Relaxed structures: Fm-3m Al(110) on P4/nmm LaCuOS(102)

4 cells of Al(110) on 1 of LaCuOS(102), with [001] along [010]; the film is strained by +3.1% and −0.3% in the plane and −0.6% along its normal. The learned potential PET-MAD placed the film on the substrate, for up to three pairs of terminations. DFT then relaxed up to 6 Å on each side of the interface, with the rest of the substrate held and the rest of the film rigid, and the same atoms of each slab alone.

The interface (36 Al, 14 Cu, 14 La, 14 O and 14 S atoms), relaxed in r2SCAN+rVV10:
92
Lattice="3.9645 0 0 0 11.5979 0 0 0 46.08" pbc="T T F"
O 0 1.165 7.111
Cu 0.004 7.125 7.691
S 0.002 9.42 7.71
La 3.963 3.402 7.794
La 1.979 0.236 7.896
S 1.986 5.981 7.969
O 1.982 2.492 8.577
Cu 1.983 8.502 8.694
O 0 3.828 10.039
Cu 0.002 9.699 10.057
S 0.006 0.429 10.558
La 3.962 6.136 10.635
La 1.981 2.91 10.936
S 1.986 8.666 11.031
O 1.982 5.188 11.484
Cu 1.984 11.006 11.459
Cu 0 0.756 12.927
O 0 6.555 12.927
S 0 3.095 13.453
La 0 8.835 13.508
La 1.982 5.631 13.793
S 1.982 11.371 13.849
Cu 1.982 2.112 14.374
O 1.982 7.911 14.374
Cu 0 3.467 15.821
O 0 9.266 15.821
S 0 5.806 16.346
La 0 11.545 16.402
S 1.982 2.483 16.742
La 1.982 8.342 16.686
Cu 1.982 4.822 17.267
O 1.982 10.621 17.267
O 0 0.378 18.714
Cu 0 6.177 18.714
S 0 8.516 19.239
La 0 2.657 19.295
S 1.982 5.194 19.635
La 1.982 11.052 19.579
O 1.982 1.733 20.161
Cu 1.982 7.532 20.161
O 0 3.1 21.604
Cu 0.014 8.907 21.595
La 0.001 5.406 22.067
S 3.957 11.194 22.128
La 1.983 2.15 22.503
S 1.988 7.927 22.545
O 1.983 4.526 22.929
Cu 1.974 10.337 23.023
O 0.001 6.016 24.431
S 0.002 2.522 24.941
La 3.961 8.271 24.975
La 1.983 4.964 25.15
S 1.961 10.679 25.371
O 1.982 7.333 26.038
Cu 0.033 0.495 26.495
Cu 0.012 2.954 27.139
Al 1.993 10.289 27.703
Al 1.988 7.311 27.819
Al 1.998 1.534 27.968
Al 1.993 4.333 28.232
Al 0.008 8.797 29.041
Al 0.012 0.003 29.135
Al 0.009 5.976 29.243
Al 0.012 2.936 29.533
Al 1.993 10.192 30.637
Al 1.994 1.406 30.744
Al 1.992 7.376 30.68
Al 1.993 4.463 30.847
Al 0.011 0.011 32.128
Al 0.011 5.926 32.145
Al 0.011 8.78 32.121
Al 0.011 2.943 32.208
Al 1.993 1.507 33.619
Al 1.993 4.407 33.619
Al 1.993 7.306 33.619
Al 1.993 10.206 33.619
Al 0.009 0.054 35.039
Al 0.009 2.954 35.039
Al 0.009 5.853 35.039
Al 0.009 8.752 35.039
Al 1.992 1.502 36.399
Al 1.992 4.401 36.399
Al 1.992 7.301 36.399
Al 1.992 10.2 36.399
Al 0.009 0.048 37.863
Al 0.009 2.947 37.863
Al 0.009 5.847 37.863
Al 0.009 8.746 37.863
Al 1.992 1.496 39.153
Al 1.992 4.395 39.153
Al 1.992 7.295 39.153
Al 1.992 10.194 39.153

The slab of P4/nmm LaCuOS(102) alone (14 Cu, 14 La, 14 O and 14 S atoms), relaxed in r2SCAN+rVV10:
56
Lattice="3.9645 0 0 0 11.5979 0 0 0 32" pbc="T T F"
O 0 1.165 6.569
Cu 0.004 7.125 7.149
S 0.002 9.42 7.168
La 3.963 3.402 7.252
La 1.979 0.236 7.354
S 1.986 5.981 7.427
O 1.982 2.492 8.035
Cu 1.983 8.502 8.152
O 0 3.828 9.497
Cu 0.002 9.699 9.515
S 0.006 0.429 10.016
La 3.962 6.136 10.093
La 1.981 2.91 10.393
S 1.986 8.666 10.489
O 1.982 5.188 10.942
Cu 1.984 11.006 10.917
Cu 0 0.756 12.385
O 0 6.555 12.385
S 0 3.095 12.91
La 0 8.835 12.966
La 1.982 5.631 13.251
S 1.982 11.371 13.307
Cu 1.982 2.112 13.832
O 1.982 7.911 13.832
Cu 0 3.467 15.278
O 0 9.266 15.278
S 0 5.806 15.804
La 0 11.545 15.86
La 1.982 8.342 16.144
S 1.982 2.483 16.2
Cu 1.982 4.822 16.725
O 1.982 10.621 16.725
O 0 0.378 18.172
Cu 0 6.177 18.172
S 0 8.516 18.697
La 0 2.657 18.753
La 1.982 11.052 19.037
S 1.982 5.194 19.093
O 1.982 1.733 19.619
Cu 1.982 7.532 19.619
O 3.963 3.106 21.069
Cu 3.956 8.885 21.099
S 3.962 11.224 21.534
La 3.962 5.39 21.621
La 1.981 2.152 21.918
S 1.978 7.863 22.002
O 1.98 4.468 22.518
Cu 1.974 10.181 22.521
Cu 3.958 11.39 23.898
O 3.961 5.797 23.995
S 3.958 2.32 24.628
La 3.961 8.049 24.674
La 1.979 4.875 24.762
Cu 1.975 1.181 24.883
S 1.978 10.485 24.856
O 1.978 7.116 25.472

The strained slab of Fm-3m Al(110) alone (36 Al atoms), relaxed in r2SCAN+rVV10:
36
Lattice="3.9645 0 0 0 11.5979 0 0 0 25.6" pbc="T T F"
Al 1.994 1.523 7.14
Al 1.993 4.422 7.14
Al 1.993 7.322 7.14
Al 1.993 10.221 7.14
Al 0.011 0.073 8.424
Al 0.011 2.972 8.423
Al 0.011 5.872 8.423
Al 0.011 8.771 8.424
Al 1.994 1.522 9.909
Al 1.994 4.422 9.909
Al 1.993 7.321 9.909
Al 1.994 10.221 9.909
Al 0.011 0.072 11.309
Al 0.011 2.971 11.309
Al 0.011 5.871 11.309
Al 0.011 8.771 11.309
Al 1.994 1.522 12.795
Al 1.994 4.422 12.795
Al 1.994 7.321 12.795
Al 1.994 10.22 12.795
Al 0.009 0.069 14.215
Al 0.009 2.968 14.215
Al 0.009 5.868 14.215
Al 0.009 8.767 14.215
Al 1.993 1.517 15.575
Al 1.993 4.416 15.575
Al 1.993 7.315 15.575
Al 1.993 10.215 15.575
Al 0.01 0.062 17.039
Al 0.01 2.962 17.039
Al 0.01 5.861 17.039
Al 0.01 8.761 17.039
Al 1.992 1.51 18.328
Al 1.992 4.41 18.328
Al 1.992 7.309 18.328
Al 1.992 10.209 18.328
